Computed properties of Na2TeCl4I2 (I4/m)

Na2TeCl4I2 was built from Cs2TeCl4I2 (I4/m; itself a constructed crystal) by replacing Cs by Na.

How was it computed?
The geometry is from r2SCAN (our DFT code, 500 eV cutoff) under symmetry constraints. Single-point runs followed with the hybrid HSE06 (VASP). Values from PBEsol (our DFT code) follow a separate relaxation.

Computing times, on virtual CPUs of a shared AMD EPYC server
Method | k-points | One run
r2SCAN (our DFT code) | 5×5×5 | 51 s on 1 CPU
PBEsol (our DFT code) | 5×5×5 | 31 s on 1 CPU
LAK (VASP) | 5×5×5 | not given
r2SCAN-L (VASP) | 5×5×5 | not given
DD-r2SCANH (our DFT code) | 3×3×3 | 48 s on 2 CPUs
HSE06 (VASP) | 2×2×2 | not given
One run is the wall time to compute the 9-atom cell from scratch, at fixed geometry with those k-points, plus any analysis of its bands, orbitals and charges, which differs between methods. One run of DD-r2SCANH (our DFT code) leaves out the run for its permittivity. Semilocal runs correct the energies, forces and stresses of HSE06 (VASP) for a coarse k-mesh, and a single run's time leaves them out.

An atom moved by 1.3 Å as the cell relaxed, so its bonds may not be those that it was built with. A machine-learned potential finds that this structure, once disturbed, distorts and gains at least 18 meV per atom. Spin-orbit coupling is left out of the properties listed below, though the crystal holds I and Te. The formation energy's elemental references include the I2 molecule. The HSE06 k-mesh is coarse, which can put its gap about 0.05 eV off.

Where are the atoms?
data_Na2TeCl4I2
_symmetry_space_group_name_H-M 'I4/m'
_symmetry_Int_Tables_number 87
_cell_length_a 8.054
_cell_length_b 8.054
_cell_length_c 9.38
_cell_angle_alpha 90
_cell_angle_beta 90
_cell_angle_gamma 90
loop_
_atom_site_label
_atom_site_fract_x
_atom_site_fract_y
_atom_site_fract_z
Cl1 0.3102 0.0736 0
Te1 0 0 0
I1 0 0 0.3129
Na1 0 0.5 0.25

What is known of its stability?
At 0 K, r2SCAN finds it unstable, with imaginary vibration at the zone centre (down to 36i cm⁻¹).

What does the calculation predict?
Property | Method and value
Band gap (eV) | r2SCAN gives 1.38, HSE06 gives 1.67, PBEsol gives 0.89
Formation energy (eV/atom) | r2SCAN gives −1.146, PBEsol gives −1.056
Volume per atom (Å³) | r2SCAN gives 33.80, PBEsol gives 32.48
Long-wavelength refractive index | r2SCAN gives 2.44
Highest TO phonon at Γ (cm⁻¹) | r2SCAN gives 273, PBEsol gives 266

In r2SCAN the gap is indirect; the valence edge is mainly I p; the conduction edge is mainly Te p and I p.